Relaxed structures from a DFT study of these cases:
- an O vacancy with 2 N in place of 2 O beside it near the interface of amorphous SiO2 on amorphous InGaZnO4 (model 2)
- an O vacancy near the interface of amorphous SiO2 on amorphous InGaZnO4 (model 2)

They can include metastable forms and reference structures, such as a clean host or a free molecule. Learned potentials proposed many of the starting structures, and made any amorphous part.

A periodic cell (Ga20In20N2O147Si35Zn20, charge -2), relaxed in r2SCAN:
244
Lattice="11 0 0 0 11 0 0 0 26.7144" pbc="T T T"
In 8.267 5.563 0.048
O 1.188 6.913 0.037
In 10.981 9.184 0.028
O 6.858 1.296 0.081
O 3.522 9.009 0.137
Zn 8.89 0.905 0.308
Zn 10.595 3.275 0.531
O 7.146 3.817 0.548
O 6.61 6.79 0.663
Zn 5.709 0.054 0.849
O 6.585 9.37 0.846
N 9.63 10.306 1.139
Ga 2.491 10.485 1.115
Zn 2.686 7.562 1.3
Zn 0.123 5.953 1.648
O 9.391 2.292 1.693
Zn 2.289 2.553 1.726
O 3.965 6.237 1.72
O 4.135 0.033 1.796
O 0.903 4.01 1.849
O 1.405 9.091 1.757
N 9.236 5.584 1.919
O 1.55 0.833 2.06
In 8.158 9.511 2.43
Zn 10.471 0.673 2.463
In 5.756 6.712 2.588
In 7.998 3.559 2.66
O 1.402 6.74 2.92
O 3.441 3.353 2.96
In 2.937 5.319 3.331
O 6.617 2.186 3.441
O 7.453 7.791 3.416
Ga 4.527 10.251 3.485
O 6.867 5.21 3.633
Ga 1.481 8.499 3.646
O 8.846 0.037 3.665
Ga 8.726 6.228 3.654
O 3.437 8.768 3.66
O 6.354 10.31 3.67
In 0.195 3.666 3.835
Zn 4.793 2.469 3.977
Zn 1.898 0.769 4.161
O 0.203 1.668 4.199
O 3.826 0.672 4.44
O 9.287 4.192 4.389
O 4.506 6.356 4.437
Ga 7.304 0.846 4.53
O 0.859 10.019 4.567
O 9.9 7.071 4.747
O 1.627 4.698 5.104
Zn 10.063 0.231 5.193
Zn 6.895 8.729 5.163
Ga 5.841 5.223 5.293
Ga 3.695 7.809 5.444
O 4.616 3.745 5.547
O 1.767 7.809 5.52
O 8.64 1.496 5.738
O 5.011 9.125 5.882
O 8.256 9.69 6.146
O 6.164 1.046 6.22
Ga 2.843 3.677 6.163
In 0.201 6.395 6.183
O 6.644 6.838 6.174
O 2.465 1.853 6.357
In 9.094 3.384 6.436
O 7.086 4.32 6.419
Ga 1.075 9.528 6.433
In 4.243 0.21 6.499
O 0.019 0.052 6.911
O 3.935 6.81 7.042
O 2.686 9.923 7.23
Zn 7.878 0.495 7.334
Zn 6.19 2.782 7.273
O 9.547 5.367 7.291
Ga 0.938 1.548 7.423
O 10.955 3.096 7.435
Ga 7.734 5.897 7.36
Zn 5.534 7.859 7.477
O 10.879 8.403 7.483
Ga 9.057 8.916 7.571
O 2.862 4.185 7.918
O 8.055 2.374 8.164
O 1.082 6.162 8.227
Ga 2.983 6.023 8.372
O 8.206 7.511 8.42
O 4.42 0.675 8.585
Zn 0.038 4.556 8.729
O 8.406 10.214 8.802
Zn 3.361 2.552 8.872
O 5.424 3.11 9.015
O 1.682 1.467 9.113
O 7.186 5.33 9.102
O 5.42 8.822 9.056
Ga 0.675 7.877 9.247
In 3.525 9.777 9.156
O 2.592 7.812 9.587
Ga 8.607 2.769 9.841
O 4.174 5.804 9.823
Ga 8.742 6.221 9.833
Ga 5.656 4.693 9.932
Zn 9.883 10.62 10.015
O 0.547 9.634 10.053
O 9.954 1.558 10.212
O 9.489 4.438 10.219
In 7.095 8.985 10.243
O 10.359 7.115 10.28
In 5.28 1.357 10.43
Ga 0.694 2.033 10.526
O 1.041 3.854 10.847
O 3.701 2.681 10.861
O 7.366 2.202 11.129
Ga 3.7 7.138 11.127
O 3.524 10.657 11.066
O 7.909 7.163 11.213
O 6.142 10.637 11.333
O 8.792 9.776 11.528
Ga 2.747 3.963 11.65
O 5.884 4.771 11.784
In 1.607 10.158 11.768
Zn 10.58 4.717 11.937
O 5.312 7.87 11.873
O 0.902 1.131 12.107
O 2.967 5.739 12.235
In 9.681 7.979 12.266
O 2.736 8.326 12.32
In 7.726 0.452 12.384
Zn 6.886 3.407 12.688
In 4.481 9.685 12.701
In 6.695 6.448 12.773
O 10.782 6.324 12.911
Zn 1.474 7.092 13.159
O 0.324 9.084 13.349
O 2.605 3.459 13.434
O 6.229 1.812 13.505
O 10.329 3.459 13.625
O 8.052 4.737 13.591
O 2.431 10.573 13.834
O 8.965 0.701 13.925
In 0.977 2.127 13.883
O 8.169 7.598 13.872
In 3.494 5.128 14.233
O 5.57 10.45 14.257
O 5.3 6.266 14.45
Si 1.156 9.892 14.517
Si 9.165 4.082 14.592
Si 5.628 0.976 14.76
O 0.173 0.082 15.066
O 2.19 6.53 15.091
O 4.179 1.572 15.211
Si 9.54 10.966 15.2
Si 8.181 8.102 15.4
O 9.017 9.468 15.426
O 8.31 3.012 15.473
O 1.644 2.495 15.744
O 4.046 8.255 15.724
O 9.86 4.985 15.778
Si 5.319 7.259 15.758
O 1.472 8.954 15.799
O 6.624 8.168 15.876
O 6.589 1.135 16.079
Si 3.179 2.43 16.112
Si 2.527 7.776 16.076
O 3.889 4 16.155
Si 7.981 1.83 16.511
O 8.857 7.2 16.549
O 9.184 0.76 16.558
O 5.125 6.224 17.002
Si 9.4 5.8 17.095
Si 4.657 4.742 17.424
O 3.185 1.917 17.641
O 2.501 7.46 17.656
O 5.914 3.877 17.873
O 7.961 2.388 18.03
O 8.252 5.034 17.951
O 10.573 6.127 18.169
O 0.747 0.72 18.38
Si 7.394 3.799 18.526
O 3.621 4.803 18.64
Si 2.02 1.721 18.732
O 1.386 3.136 19.199
Si 2.552 7.861 19.214
O 9.883 9.688 19.243
O 2.965 9.401 19.46
Si 10.845 10.993 19.531
Si 10.848 6.479 19.727
O 1.119 7.466 19.833
O 2.888 1.037 19.925
O 3.631 6.991 20.034
O 7.345 3.802 20.136
Si 3.77 5.395 20.143
O 9.875 1.058 20.298
O 9.673 7.351 20.446
O 0.102 5.064 20.5
Si 2.548 10.573 20.508
Si 1.24 3.907 20.616
Si 9.286 8.919 20.592
O 0.949 10.493 20.625
O 5.221 5.161 20.735
O 2.624 4.666 21.01
O 7.692 8.976 20.955
Si 6.459 4.367 21.366
O 0.979 2.738 21.701
Si 9.362 0.525 21.753
O 9.812 9.92 21.812
O 7.744 0.457 21.88
O 3.203 10.454 21.947
O 5.845 3.154 22.237
O 7.307 5.41 22.22
Si 7.235 9.927 22.226
O 5.643 9.786 22.319
O 10.006 1.467 22.884
Si 4.392 10.527 23.017
Si 0.454 2.167 23.114
O 9.591 4.899 23.34
O 4.878 1.012 23.406
O 8.767 7.318 23.362
Si 8.231 5.787 23.489
Si 5.284 2.557 23.614
O 7.849 9.65 23.708
O 1.353 1.098 23.948
O 3.911 3.285 24.14
O 0.501 3.408 24.123
O 0.867 5.939 24.323
O 3.837 9.798 24.331
Si 8.849 8.56 24.4
Si 10.738 4.777 24.454
O 6.42 2.776 24.748
O 10.325 9.006 24.793
O 7.494 5.534 24.866
O 3.069 7.291 24.893
O 5.536 8.188 25.361
Si 3.958 8.57 25.372
Si 1.963 6.253 25.472
Si 1.16 1.163 25.582
Si 3.404 3.411 25.676
O 8.144 8.12 25.824
O 2.714 4.851 25.9
O 10.167 4.709 25.966
O 10.708 1.643 26.081
O 2.311 2.261 26.157
O 1.539 10.709 26.19
Si 6.296 2.783 26.38
Si 6.665 8.142 26.509
O 4.68 3.046 26.635

A periodic cell (Ga20In20N2O147Si35Zn20, charge -1, net moment 1 μB), relaxed in r2SCAN:
244
Lattice="11 0 0 0 11 0 0 0 26.7144" pbc="T T T"
In 8.269 5.565 0.045
O 1.188 6.911 0.047
In 10.986 9.198 0.031
O 6.868 1.298 0.098
O 3.528 9.011 0.148
Zn 8.899 0.911 0.315
Zn 10.594 3.28 0.533
O 7.154 3.816 0.56
O 6.612 6.788 0.673
Zn 5.704 0.048 0.826
O 6.583 9.366 0.856
Ga 2.498 10.483 1.119
N 9.633 10.307 1.15
Zn 2.69 7.561 1.295
Zn 0.126 5.956 1.634
O 9.405 2.298 1.714
Zn 2.297 2.553 1.704
O 3.966 6.234 1.726
O 4.142 0.037 1.799
O 1.407 9.09 1.762
O 0.909 4.014 1.857
N 9.24 5.589 1.922
O 1.559 0.832 2.072
In 8.149 9.52 2.429
Zn 10.478 0.668 2.468
In 5.759 6.706 2.588
In 7.999 3.562 2.66
O 1.402 6.738 2.926
O 3.415 3.344 2.982
In 2.933 5.317 3.33
O 7.453 7.794 3.417
O 6.618 2.194 3.453
Ga 4.532 10.256 3.484
O 6.874 5.212 3.637
Ga 1.489 8.498 3.644
O 8.845 0.037 3.671
Ga 8.728 6.234 3.651
O 3.443 8.772 3.665
O 6.356 10.31 3.681
In 0.193 3.654 3.821
Zn 4.79 2.472 3.977
Zn 1.904 0.768 4.154
O 0.21 1.665 4.213
O 3.829 0.672 4.446
O 9.297 4.186 4.393
O 4.507 6.356 4.434
Ga 7.306 0.85 4.534
O 0.866 10.014 4.566
O 9.897 7.068 4.754
O 1.615 4.691 5.099
Zn 10.064 0.228 5.196
Zn 6.897 8.733 5.164
Ga 5.841 5.223 5.293
Ga 3.699 7.811 5.444
O 4.609 3.754 5.542
O 1.769 7.804 5.522
O 8.641 1.493 5.744
O 5.015 9.124 5.888
O 8.259 9.691 6.149
O 6.164 1.048 6.224
Ga 2.839 3.681 6.161
In 0.198 6.402 6.188
O 6.645 6.835 6.168
O 2.474 1.856 6.365
In 9.097 3.379 6.436
O 7.088 4.316 6.412
Ga 1.079 9.528 6.431
In 4.246 0.21 6.501
O 0.025 0.051 6.907
O 3.938 6.808 7.036
O 2.689 9.923 7.23
Zn 7.88 0.491 7.339
Zn 6.199 2.782 7.274
O 9.553 5.361 7.277
Ga 7.741 5.894 7.349
Ga 0.941 1.546 7.421
O 10.959 3.095 7.431
Zn 5.54 7.851 7.475
O 10.879 8.406 7.479
Ga 9.055 8.915 7.575
O 2.858 4.192 7.915
O 8.056 2.371 8.166
O 1.077 6.16 8.217
Ga 2.98 6.032 8.368
O 8.21 7.5 8.406
O 4.426 0.67 8.586
Zn 0.043 4.549 8.732
O 8.397 10.206 8.807
Zn 3.356 2.557 8.867
O 5.418 3.114 9.006
O 1.685 1.466 9.11
O 7.187 5.324 9.088
O 5.421 8.813 9.053
Ga 0.668 7.878 9.244
In 3.531 9.773 9.155
O 2.584 7.811 9.573
Ga 8.606 2.762 9.845
O 4.176 5.813 9.814
Ga 8.736 6.218 9.827
Ga 5.656 4.697 9.922
Zn 9.86 10.622 10.035
O 0.524 9.631 10.054
O 9.959 1.558 10.204
O 9.488 4.434 10.21
O 10.352 7.111 10.27
In 7.077 8.983 10.259
In 5.284 1.369 10.423
Ga 0.698 2.029 10.524
O 1.042 3.854 10.832
O 3.701 2.681 10.853
O 7.357 2.192 11.124
Ga 3.701 7.132 11.128
O 3.51 10.643 11.06
O 7.899 7.161 11.201
O 6.121 10.646 11.319
O 8.763 9.772 11.534
Ga 2.744 3.956 11.65
O 5.892 4.773 11.767
In 1.594 10.152 11.758
Zn 10.578 4.713 11.931
O 5.311 7.883 11.869
O 0.913 1.133 12.105
O 2.978 5.728 12.233
In 9.672 7.976 12.262
O 2.726 8.312 12.303
In 7.681 0.438 12.413
Zn 6.895 3.412 12.681
In 4.449 9.683 12.717
In 6.691 6.448 12.77
O 10.782 6.325 12.894
Zn 1.473 7.082 13.16
O 0.319 9.085 13.328
O 2.596 3.451 13.428
O 6.211 1.831 13.5
O 10.33 3.473 13.614
O 8.058 4.747 13.566
O 2.445 10.542 13.819
O 8.986 0.717 13.89
In 0.96 2.128 13.885
O 8.168 7.596 13.858
In 3.483 5.113 14.243
O 5.596 10.464 14.223
O 5.291 6.251 14.434
Si 1.156 9.881 14.503
Si 9.163 4.095 14.582
Si 5.624 0.985 14.758
O 0.179 0.081 15.039
O 2.183 6.523 15.081
O 4.168 1.554 15.214
Si 9.541 10.977 15.175
O 8.3 3.019 15.445
Si 8.178 8.108 15.387
O 8.999 9.485 15.389
O 1.64 2.49 15.737
Si 5.313 7.249 15.742
O 4.04 8.248 15.692
O 9.849 4.998 15.769
O 1.462 8.942 15.781
O 6.617 8.157 15.852
O 6.594 1.141 16.067
Si 3.171 2.419 16.117
O 3.883 3.989 16.149
Si 2.524 7.771 16.068
O 9.191 0.777 16.528
Si 7.985 1.844 16.498
O 8.869 7.222 16.535
O 5.112 6.217 16.984
Si 9.392 5.813 17.091
Si 4.651 4.736 17.421
O 3.175 1.913 17.645
O 2.508 7.466 17.646
O 5.909 3.87 17.863
O 8.229 5.055 17.931
O 7.973 2.406 18.012
O 10.561 6.126 18.169
O 0.745 0.719 18.391
Si 7.391 3.81 18.518
O 3.619 4.801 18.638
Si 2.017 1.719 18.745
O 1.385 3.135 19.21
Si 2.554 7.863 19.209
O 9.881 9.691 19.255
O 2.963 9.403 19.458
Si 10.846 10.993 19.546
Si 10.846 6.481 19.727
O 1.119 7.465 19.82
O 2.89 1.036 19.935
O 3.633 6.993 20.025
O 7.345 3.809 20.127
Si 3.771 5.397 20.142
O 9.879 1.059 20.316
O 0.101 5.067 20.501
O 9.675 7.352 20.453
Si 2.55 10.57 20.514
Si 1.241 3.913 20.622
Si 9.287 8.919 20.604
O 0.952 10.492 20.637
O 5.221 5.162 20.735
O 2.625 4.673 21.012
O 7.695 8.975 20.972
Si 6.461 4.37 21.363
O 0.982 2.752 21.717
Si 9.368 0.523 21.77
O 9.815 9.917 21.827
O 7.75 0.456 21.904
O 3.209 10.445 21.953
O 5.853 3.16 22.244
O 7.313 5.411 22.22
Si 7.241 9.925 22.242
O 5.65 9.784 22.342
O 10.016 1.462 22.902
Si 4.395 10.53 23.023
Si 0.46 2.17 23.124
O 4.877 1.017 23.412
O 9.59 4.888 23.354
O 8.778 7.309 23.377
Si 8.232 5.782 23.492
Si 5.289 2.559 23.617
O 7.854 9.644 23.727
O 1.364 1.105 23.963
O 0.501 3.402 24.149
O 3.917 3.288 24.152
O 0.868 5.938 24.332
O 3.841 9.809 24.347
Si 8.855 8.553 24.411
Si 10.739 4.775 24.462
O 6.422 2.773 24.759
O 10.332 8.997 24.81
O 7.491 5.531 24.87
O 3.067 7.297 24.907
O 5.537 8.187 25.371
Si 3.96 8.575 25.377
Si 1.965 6.253 25.477
Si 1.166 1.169 25.593
Si 3.412 3.416 25.685
O 8.152 8.112 25.841
O 2.718 4.854 25.916
O 10.172 4.718 25.98
O 10.713 1.64 26.105
O 2.315 2.268 26.182
O 1.543 10.714 26.203
Si 6.301 2.784 26.388
Si 6.668 8.138 26.514
O 4.685 3.048 26.652

A periodic cell (Ga20In20N2O147Si35Zn20, charge +2), relaxed in r2SCAN:
244
Lattice="11 0 0 0 11 0 0 0 26.7144" pbc="T T T"
In 8.214 5.598 0.007
In 0.055 9.153 0.041
O 1.135 6.942 0.052
O 6.858 1.306 0.178
O 3.481 8.999 0.163
Zn 8.877 0.89 0.376
Zn 10.513 3.296 0.499
O 7.158 3.816 0.573
O 6.558 6.79 0.702
O 6.444 9.346 0.83
Zn 5.663 0.095 0.899
N 9.414 10.106 1.115
Ga 2.554 10.473 1.185
Zn 2.663 7.569 1.299
Zn 2.312 2.673 1.587
Zn 0.069 5.962 1.587
O 3.89 6.197 1.744
O 9.388 2.245 1.761
O 0.821 4.018 1.833
O 1.359 9.133 1.786
N 9.177 5.619 1.918
O 4.184 10.911 1.957
O 1.693 0.914 2.123
In 7.915 9.378 2.39
Zn 10.78 1.055 2.509
In 8 3.607 2.626
In 5.696 6.638 2.581
O 9.819 10.394 2.619
O 1.304 6.754 2.94
O 3.204 3.383 3.09
In 2.879 5.407 3.397
O 6.538 2.329 3.455
O 7.332 7.772 3.501
O 6.868 5.212 3.646
Ga 1.435 8.535 3.646
O 3.373 8.74 3.628
O 6.556 10.514 3.578
Ga 8.699 6.228 3.659
Ga 4.628 10.149 3.687
In 0.263 3.748 3.841
Zn 4.689 2.552 3.909
Zn 2.024 0.848 4.204
O 0.308 1.758 4.312
O 9.324 4.143 4.349
O 3.946 0.701 4.486
O 4.505 6.36 4.45
Ga 7.046 1.011 4.612
O 0.872 10.081 4.613
O 9.79 7.057 4.828
Zn 10.212 0.175 5.16
O 1.606 4.76 5.163
Ga 5.838 5.183 5.286
Zn 6.94 8.603 5.333
O 8.693 1.33 5.368
Ga 3.708 7.864 5.428
O 4.589 3.766 5.54
O 1.743 7.827 5.508
O 5.043 9.259 5.511
O 8.366 9.675 6.081
Ga 2.835 3.709 6.194
In 0.187 6.43 6.209
O 6.594 6.762 6.225
O 6.2 1.067 6.302
In 9.15 3.253 6.323
O 7.149 4.239 6.327
O 2.498 1.867 6.361
Ga 1.125 9.521 6.47
In 4.223 0.309 6.558
O 0.055 0.04 6.943
O 3.893 6.9 7.025
O 9.61 5.249 7.174
O 2.78 9.881 7.197
Zn 7.92 0.389 7.298
Zn 6.269 2.816 7.341
Ga 7.836 5.804 7.276
Ga 0.97 1.531 7.448
O 10.991 3.062 7.35
O 10.917 8.397 7.476
Ga 9.095 8.879 7.572
Zn 5.571 7.491 7.745
O 2.9 4.232 7.932
O 8.148 2.27 8.036
O 1.057 6.138 8.212
O 8.278 7.406 8.286
Ga 2.953 6.082 8.377
O 4.438 0.674 8.611
Zn 0.018 4.512 8.698
O 8.403 10.139 8.781
Zn 3.371 2.6 8.906
O 5.444 3.11 9.014
O 7.184 5.304 9.001
O 5.494 8.861 8.959
O 1.731 1.485 9.111
In 3.576 9.751 9.167
Ga 0.661 7.869 9.268
O 2.579 7.797 9.545
O 4.305 5.941 9.711
Ga 8.621 2.7 9.783
Ga 8.719 6.201 9.801
Ga 5.677 4.702 9.918
O 0.516 9.623 10.043
O 9.993 1.522 10.097
O 9.476 4.399 10.129
Zn 9.827 10.587 10.064
O 10.319 7.108 10.241
In 7.021 8.979 10.347
In 5.281 1.382 10.471
Ga 0.704 2.006 10.525
O 1.031 3.837 10.795
O 3.732 2.724 10.855
O 7.372 2.165 11.065
Ga 3.731 7.112 11.145
O 3.504 10.615 11.056
O 7.872 7.139 11.156
O 6.096 10.659 11.309
O 8.723 9.757 11.539
Ga 2.703 3.93 11.676
O 5.932 4.776 11.729
O 5.337 7.924 11.837
In 1.582 10.136 11.753
Zn 10.564 4.683 11.914
O 0.916 1.123 12.101
O 3.031 5.691 12.195
In 9.66 7.959 12.262
O 2.729 8.277 12.278
In 7.609 0.405 12.485
Zn 6.944 3.413 12.649
O 10.794 6.314 12.831
In 6.697 6.437 12.78
In 4.391 9.666 12.781
Zn 1.47 7.072 13.182
O 0.322 9.065 13.296
O 2.535 3.451 13.433
O 6.164 1.873 13.456
O 8.081 4.768 13.505
O 10.324 3.488 13.585
O 9.024 0.754 13.828
O 8.168 7.597 13.827
O 2.454 10.491 13.799
In 0.906 2.114 13.904
O 5.652 10.507 14.159
In 3.461 5.081 14.269
O 5.265 6.239 14.391
Si 1.147 9.858 14.492
Si 9.162 4.123 14.563
Si 5.61 1.024 14.743
O 0.175 0.074 14.994
Si 9.531 0.003 15.137
O 2.17 6.517 15.06
O 4.139 1.529 15.207
O 8.947 9.524 15.313
O 8.282 3.043 15.393
Si 8.168 8.123 15.362
O 4.024 8.242 15.633
O 1.618 2.463 15.735
O 9.833 5.031 15.743
Si 5.292 7.232 15.713
O 6.601 8.134 15.801
O 1.437 8.921 15.763
O 6.595 1.182 16.028
Si 3.144 2.391 16.134
O 3.86 3.962 16.144
Si 2.516 7.765 16.063
O 9.191 0.815 16.479
Si 7.985 1.885 16.475
O 8.893 7.266 16.503
O 5.07 6.197 16.941
Si 9.371 5.842 17.077
Si 4.621 4.724 17.423
O 2.52 7.478 17.636
O 3.14 1.898 17.66
O 5.882 3.868 17.869
O 8.171 5.099 17.873
O 7.983 2.452 17.982
O 10.525 6.121 18.173
O 0.713 0.708 18.412
Si 7.375 3.844 18.502
O 3.581 4.802 18.629
Si 1.986 1.704 18.773
O 1.353 3.115 19.248
Si 2.539 7.861 19.21
O 9.836 9.695 19.281
O 2.946 9.399 19.475
Si 10.816 10.985 19.57
Si 10.821 6.48 19.731
O 1.096 7.463 19.796
O 2.86 1.025 19.962
O 3.612 6.985 20.025
O 7.356 3.852 20.114
Si 3.743 5.39 20.139
O 9.861 1.055 20.357
O 0.078 5.071 20.515
O 9.654 7.346 20.472
Si 2.518 10.556 20.532
Si 1.215 3.917 20.645
Si 9.255 8.909 20.624
O 5.195 5.141 20.721
O 0.92 10.471 20.656
O 2.606 4.668 21.023
O 7.662 8.957 21.004
Si 6.463 4.403 21.347
Si 9.343 0.505 21.798
O 0.954 2.79 21.786
O 7.724 0.448 21.943
O 9.779 9.898 21.863
O 3.157 10.437 21.988
O 7.291 5.48 22.197
O 5.902 3.2 22.276
Si 7.201 9.92 22.254
O 5.609 9.792 22.367
O 9.997 1.428 22.949
Si 4.359 10.555 23.027
Si 0.423 2.162 23.159
O 4.837 1.052 23.396
O 9.521 4.848 23.377
O 8.826 7.297 23.45
Si 8.194 5.796 23.484
Si 5.293 2.575 23.61
O 7.789 9.62 23.758
O 1.339 1.11 24.024
O 3.93 3.326 24.171
O 0.417 3.36 24.243
O 0.806 5.921 24.346
Si 8.808 8.567 24.443
O 3.826 9.873 24.396
Si 10.677 4.76 24.471
O 6.404 2.737 24.796
O 7.418 5.547 24.856
O 2.964 7.351 24.893
O 10.25 9.089 24.903
O 5.451 8.124 25.356
Si 3.897 8.598 25.365
Si 1.911 6.268 25.463
Si 1.158 1.177 25.639
Si 3.41 3.46 25.683
O 2.696 4.891 25.931
O 8.086 8.103 25.873
O 10.116 4.751 26.008
O 10.702 1.587 26.232
O 2.296 2.316 26.219
O 1.548 10.74 26.295
Si 6.283 2.782 26.409
Si 6.578 8.114 26.488
O 4.665 3.076 26.692

A periodic cell (Ga20In20N2O147Si35Zn20, charge +3, net moment 1 μB), relaxed in r2SCAN:
244
Lattice="11 0 0 0 11 0 0 0 26.7144" pbc="T T T"
O 4.694 3.11 0.022
O 1.211 6.989 0.047
In 0.093 9.177 0.049
O 3.526 9.035 0.166
O 6.87 1.323 0.255
Zn 8.887 0.861 0.377
Zn 10.487 3.281 0.456
O 7.2 3.83 0.625
O 6.594 6.789 0.702
O 6.48 9.343 0.845
Zn 5.671 0.077 0.934
N 9.433 10.094 1.133
Ga 2.557 10.512 1.201
Zn 2.754 7.621 1.313
Zn 0.193 6.045 1.517
Zn 2.245 2.714 1.571
O 9.354 2.266 1.75
O 0.722 4.086 1.794
N 9.265 6.003 1.832
O 3.915 6.191 1.763
O 1.395 9.144 1.796
O 4.175 10.948 1.979
O 1.655 0.948 2.133
In 7.943 9.345 2.418
Zn 10.737 1.085 2.562
In 5.723 6.65 2.584
O 9.818 10.405 2.636
In 7.863 3.41 2.703
O 1.321 6.76 2.98
O 3.046 3.409 3.14
O 6.366 2.237 3.467
In 2.908 5.464 3.451
O 7.361 7.733 3.523
O 6.896 5.161 3.583
O 3.415 8.7 3.607
O 6.545 10.467 3.568
Ga 8.718 6.166 3.715
Ga 1.489 8.537 3.662
Ga 4.618 10.131 3.694
In 0.343 3.758 3.842
Zn 4.536 2.523 3.933
O 9.335 4.227 4.133
Zn 1.974 0.814 4.212
O 0.291 1.783 4.35
O 3.898 0.669 4.505
O 4.548 6.368 4.466
Ga 6.992 0.948 4.62
O 0.868 10.065 4.617
O 9.78 7.059 4.869
O 8.691 1.421 5.106
Zn 10.117 0.115 5.196
O 1.607 4.789 5.207
Ga 5.854 5.173 5.271
Zn 6.929 8.575 5.399
O 4.578 3.771 5.537
O 1.809 7.826 5.528
Ga 3.774 7.856 5.521
O 5.049 9.279 5.514
O 8.379 9.741 6.078
Ga 2.831 3.718 6.229
In 0.22 6.439 6.207
O 6.62 6.733 6.182
O 6.204 1.028 6.318
In 9.162 3.182 6.251
O 7.188 4.194 6.255
O 2.514 1.872 6.395
Ga 1.15 9.52 6.472
In 4.207 0.295 6.575
O 0.046 0.026 6.924
O 9.633 5.154 7.048
O 3.954 6.85 7.082
Ga 7.908 5.801 7.16
O 2.791 9.869 7.22
Zn 6.27 2.824 7.303
O 10.974 3.019 7.324
Zn 7.771 0.322 7.423
Ga 0.967 1.506 7.45
O 10.954 8.404 7.468
Ga 9.142 8.905 7.551
O 8.136 2.216 7.987
O 2.891 4.225 7.965
Zn 5.639 7.087 8.06
O 1.02 6.117 8.21
O 8.447 7.34 8.17
Ga 2.911 6.081 8.394
O 4.468 0.643 8.624
Zn 10.969 4.485 8.657
O 8.379 10.077 8.804
Zn 3.364 2.566 8.894
O 6.948 5.55 8.858
O 5.542 8.769 8.915
O 5.476 3.091 8.989
O 1.719 1.472 9.116
In 3.654 9.682 9.164
Ga 0.637 7.867 9.283
O 2.55 7.78 9.547
O 4.278 5.94 9.726
Ga 8.685 6.236 9.746
Ga 8.58 2.655 9.752
Ga 5.63 4.669 9.913
O 9.352 4.41 10.014
O 9.968 1.507 10.065
O 0.453 9.604 10.063
Zn 9.775 10.575 10.119
O 10.31 7.073 10.253
In 6.963 8.973 10.396
In 5.261 1.384 10.494
Ga 0.67 1.988 10.516
O 3.749 2.787 10.821
O 0.965 3.83 10.774
O 3.493 10.577 11.041
O 7.35 2.135 11.052
O 7.844 7.129 11.119
Ga 3.703 7.097 11.175
O 6.057 10.657 11.321
O 8.672 9.743 11.568
Ga 2.648 3.92 11.664
O 5.97 4.761 11.694
In 1.569 10.125 11.733
O 5.315 7.92 11.847
Zn 10.535 4.691 11.905
O 0.901 1.113 12.088
O 3.001 5.67 12.195
In 9.645 7.95 12.253
O 2.704 8.261 12.291
In 7.545 0.368 12.546
Zn 6.966 3.4 12.639
O 10.768 6.306 12.837
In 6.69 6.418 12.773
In 4.353 9.655 12.815
Zn 1.439 7.066 13.21
O 0.306 9.06 13.281
O 2.507 3.425 13.413
O 6.128 1.896 13.452
O 8.086 4.767 13.486
O 10.316 3.487 13.569
O 9.019 0.765 13.81
O 8.153 7.588 13.802
O 2.44 10.487 13.785
In 0.88 2.098 13.903
O 5.669 10.527 14.137
In 3.431 5.053 14.272
O 5.246 6.209 14.366
Si 1.131 9.851 14.478
Si 9.163 4.127 14.556
Si 5.592 1.041 14.746
O 0.161 0.069 14.978
Si 9.515 0.003 15.121
O 2.152 6.5 15.066
O 4.113 1.511 15.21
Si 8.153 8.117 15.339
O 8.917 9.526 15.274
O 8.28 3.045 15.377
O 4.012 8.232 15.579
O 1.601 2.46 15.73
O 9.832 5.036 15.734
Si 5.275 7.214 15.682
O 1.426 8.91 15.743
O 6.584 8.118 15.766
O 6.583 1.201 16.021
Si 3.124 2.381 16.139
O 3.846 3.95 16.14
Si 2.511 7.762 16.052
O 9.176 0.81 16.465
Si 7.982 1.892 16.467
O 8.887 7.271 16.479
O 5.042 6.194 16.916
Si 9.371 5.853 17.067
Si 4.614 4.719 17.414
O 2.542 7.505 17.627
O 3.129 1.898 17.665
O 5.887 3.874 17.844
O 8.172 5.11 17.863
O 7.991 2.46 17.97
O 10.521 6.145 18.163
O 0.714 0.715 18.427
Si 7.377 3.851 18.486
O 3.59 4.795 18.633
Si 1.986 1.712 18.789
Si 2.556 7.875 19.206
O 1.353 3.121 19.264
O 9.839 9.712 19.301
O 2.962 9.409 19.489
Si 10.826 10.995 19.592
Si 10.828 6.497 19.722
O 1.111 7.47 19.782
O 2.865 1.038 19.976
O 3.632 6.991 20.011
O 7.351 3.851 20.098
Si 3.75 5.396 20.139
O 9.882 1.068 20.388
O 0.076 5.088 20.506
O 9.67 7.361 20.48
Si 2.532 10.566 20.544
Si 1.215 3.94 20.649
Si 9.268 8.92 20.641
O 5.192 5.135 20.742
O 0.933 10.474 20.673
O 2.604 4.692 21.024
O 7.677 8.965 21.029
Si 6.486 4.422 21.338
Si 9.364 0.512 21.826
O 0.952 2.835 21.814
O 9.794 9.903 21.889
O 7.745 0.459 21.979
O 3.176 10.462 22.001
O 7.343 5.52 22.137
O 5.973 3.242 22.326
Si 7.219 9.929 22.276
O 5.629 9.804 22.386
O 10.018 1.432 22.982
Si 4.384 10.585 23.031
Si 0.434 2.186 23.177
O 4.876 1.08 23.396
O 9.547 4.863 23.38
Si 8.218 5.814 23.445
O 8.868 7.307 23.459
Si 5.344 2.594 23.635
O 7.8 9.619 23.786
O 1.372 1.143 24.037
O 3.981 3.344 24.204
O 0.415 3.369 24.288
O 0.834 5.935 24.369
Si 8.838 8.575 24.45
O 3.86 9.915 24.412
Si 10.695 4.784 24.479
O 6.441 2.73 24.847
O 7.4 5.541 24.794
O 3.008 7.38 24.881
O 10.271 9.11 24.923
O 5.484 8.142 25.363
Si 3.934 8.631 25.363
Si 1.965 6.295 25.455
Si 1.185 1.198 25.646
Si 3.449 3.485 25.707
O 2.738 4.92 25.944
O 8.122 8.077 25.881
O 10.11 4.789 26.021
O 10.72 1.578 26.25
O 2.315 2.35 26.242
O 1.581 10.763 26.302
Si 6.304 2.788 26.454
Si 6.611 8.124 26.49
In 8.195 5.596 26.648
